Relaxed surfaces of C9Zr4Nb2Sc4F2K (R3m)

Miller indices refer to the conventional cell with roughly a = 3.3 Å, c = 91.2 Å. A slab's termination, or an adsorbate's site, needn't be the most stable one. Unless it was free, the lattice is the bulk crystal's, which may come from another functional.

A (0001) slab (18 C, 4 F, 2 K, 4 Nb, 8 Sc and 8 Zr atoms), relaxed in r2SCAN+rVV10 with the first 34 atoms held:
44
Lattice="3.2811 0 0 0 5.683 0 0 0 45.9679" pbc="T T F"
C 1.641 0.947 12.222
C 0 3.789 12.222
Sc 0 1.894 13.661
Sc 1.641 4.736 13.661
C 0 0 15.055
C 1.641 2.842 15.055
Nb 1.641 0.947 16.269
Nb 0 3.789 16.269
C 0 1.894 17.541
C 1.641 4.736 17.541
Zr 0 0 18.924
Zr 1.641 2.842 18.924
C 1.641 0.947 20.281
C 0 3.789 20.281
Zr 0 1.894 21.652
Zr 1.641 4.736 21.652
C 0 0 23.017
C 1.641 2.842 23.017
Zr 1.641 0.947 24.382
Zr 0 3.789 24.382
C 0 1.894 25.753
C 1.641 4.736 25.753
Zr 0 0 27.11
Zr 1.641 2.842 27.11
C 1.641 0.947 28.493
C 0 3.789 28.493
Nb 0 1.894 29.764
Nb 1.641 4.736 29.764
C 0 0 30.979
C 1.641 2.842 30.979
Sc 1.641 0.947 32.371
Sc 0 3.789 32.371
C 0 1.894 33.811
C 1.641 4.736 33.811
K 0 0.064 7.855
F 1.641 4.848 9.641
F 0 1.825 9.729
Sc 0 0.01 11.141
Sc 1.641 2.825 11.086
Sc 1.641 2.853 34.91
Sc 0 5.668 34.923
F 0 3.736 36.3
F 1.641 1.024 36.383
K 0 1.957 38.105

A (0 1 -1 23) slab (45 C, 10 F, 5 K, 10 Nb, 20 Sc and 20 Zr atoms), relaxed in r2SCAN+rVV10 with the first 44 atoms held:
110
Lattice="3.2811 0 0 1.6406 37.4062 0 0 0 26.8943" pbc="T T F"
F 1.641 23.571 11.871
C 1.641 26.874 11.907
C 1.641 33.405 11.925
Zr 1.641 0.995 12.009
C 3.281 2.656 12.034
Sc 1.641 17.246 12
Sc 3.281 28.595 11.975
C 1.641 30.28 12.017
Nb 3.281 31.819 11.954
Zr 3.281 35.081 11.961
C 1.641 36.735 11.981
Zr 1.641 4.318 12.059
C 3.281 5.983 12.087
Zr 1.641 7.638 12.108
C 3.281 9.314 12.143
Nb 1.641 10.899 12.114
C 3.281 12.438 12.051
Sc 1.641 14.121 12.092
Sc 3.281 25.469 12.065
C 3.281 15.844 12.161
F 3.281 19.13 12.185
K 1.641 21.057 12.4
F 3.281 21.916 14.181
C 3.281 25.219 14.217
C 3.281 31.75 14.235
C 1.641 1.001 14.344
Sc 3.281 15.591 14.31
Sc 1.641 26.94 14.285
C 3.281 28.625 14.327
Nb 1.641 30.164 14.264
Zr 1.641 33.426 14.27
C 3.281 35.08 14.291
Zr 1.641 36.746 14.319
Zr 3.281 2.663 14.369
C 1.641 4.328 14.397
Zr 3.281 5.983 14.418
Nb 3.281 9.244 14.423
C 1.641 10.784 14.361
Sc 3.281 12.466 14.402
Sc 1.641 23.814 14.375
C 1.641 7.659 14.453
C 1.641 14.189 14.471
F 1.641 17.475 14.494
K 3.281 19.402 14.71
K 1.641 25.6 6.897
F 3.281 25.519 9.196
K 3.281 22.851 9.588
C 3.281 28.64 9.633
C 3.281 35.031 9.645
C 1.641 0.995 9.655
C 1.641 4.335 9.71
Sc 1.641 30.237 9.701
Zr 1.641 36.737 9.717
Zr 3.281 2.668 9.759
Zr 3.281 5.992 9.813
C 1.641 7.656 9.759
C 1.641 14.019 9.809
Sc 3.281 15.692 9.838
C 1.641 17.529 9.834
Sc 3.281 18.871 9.789
Sc 1.641 27.186 9.753
C 3.281 31.973 9.761
Zr 3.281 9.295 9.879
C 1.641 10.959 9.861
F 1.641 20.647 9.909
Nb 1.641 33.455 9.851
Nb 3.281 12.511 9.985
C 1.641 23.612 16.526
Sc 3.281 25.304 16.531
Nb 3.281 28.576 16.504
F 1.641 20.456 16.583
C 1.641 27.003 16.609
C 1.641 30.121 16.565
Zr 3.281 31.792 16.568
C 1.641 33.43 16.646
Zr 3.281 35.091 16.635
Zr 1.641 0.992 16.682
C 3.281 2.671 16.743
Zr 1.641 4.294 16.67
C 3.281 5.994 16.75
Nb 1.641 7.66 16.694
C 3.281 9.123 16.652
Sc 1.641 10.844 16.716
C 3.281 12.498 16.746
Sc 1.641 13.953 16.658
Sc 3.281 22.204 16.664
C 1.641 36.751 16.705
F 3.281 15.685 16.761
K 1.641 16.835 18.432
Nb 1.641 26.923 18.661
Nb 3.281 5.972 18.797
F 3.281 18.899 18.827
Sc 1.641 20.579 18.796
C 3.281 21.962 18.822
Sc 1.641 23.743 18.841
C 3.281 25.437 18.836
C 3.281 28.479 18.812
Zr 1.641 30.122 18.812
C 1.641 7.459 18.892
Sc 3.281 12.313 18.928
F 1.641 14.038 18.918
C 3.281 31.764 18.938
Zr 1.641 33.422 18.896
C 1.641 1.019 19.044
Zr 3.281 2.688 18.977
C 1.641 4.397 19.012
Sc 3.281 9.218 18.987
C 1.641 10.807 19.015
C 3.281 35.081 18.998
Zr 1.641 36.748 18.955
